Relaxed structures: Fm-3m Ir(100) on Fm-3m ScS(100)

2 cells of Ir(100) on 1 of ScS(100), with [010] along [011]; the film is strained by −4.0% and −4.0% in the plane and +2.9% along its normal. The learned potential PET-MAD placed the film on the substrate, for up to three pairs of terminations. DFT then relaxed up to 6 Å on each side of the interface, with the rest of the substrate held and the rest of the film rigid, and the same atoms of each slab alone.

The interface (Ir14S5Sc5), relaxed in r2SCAN+rVV10:
24
Lattice="3.6805 0 0 0 3.6805 0 0 0 38.4" pbc="T T F"
S 1.84 1.835 6.517
Sc 0 3.675 6.822
Sc 1.841 1.836 9.201
S 3.679 3.676 9.284
Sc 0 0 11.828
S 1.84 1.84 11.828
S 0 3.678 14.415
Sc 1.84 1.838 14.473
S 1.839 1.834 16.957
Sc 3.679 3.671 17.942
Ir 3.678 1.829 20.162
Ir 1.838 3.669 20.161
Ir 1.838 1.829 22.066
Ir 3.678 3.669 22.123
Ir 3.678 1.828 24.104
Ir 1.838 3.668 24.103
Ir 1.838 1.828 26.078
Ir 3.678 3.668 26.078
Ir 3.678 1.827 28.056
Ir 1.838 3.667 28.056
Ir 1.839 1.826 30.025
Ir 3.68 3.667 30.025
Ir 0.001 1.826 31.936
Ir 1.842 3.666 31.936

The strained slab of Fm-3m Ir(100) alone (Ir14), relaxed in r2SCAN+rVV10:
14
Lattice="3.6805 0 0 0 3.6805 0 0 0 25.6" pbc="T T F"
Ir 3.674 1.824 6.912
Ir 1.834 3.664 6.912
Ir 1.834 1.824 8.815
Ir 3.674 3.664 8.815
Ir 3.674 1.824 10.833
Ir 1.834 3.664 10.833
Ir 1.834 1.824 12.8
Ir 3.674 3.664 12.8
Ir 3.674 1.823 14.778
Ir 1.834 3.663 14.778
Ir 1.835 1.822 16.747
Ir 3.676 3.663 16.747
Ir 3.678 1.822 18.658
Ir 1.837 3.662 18.658
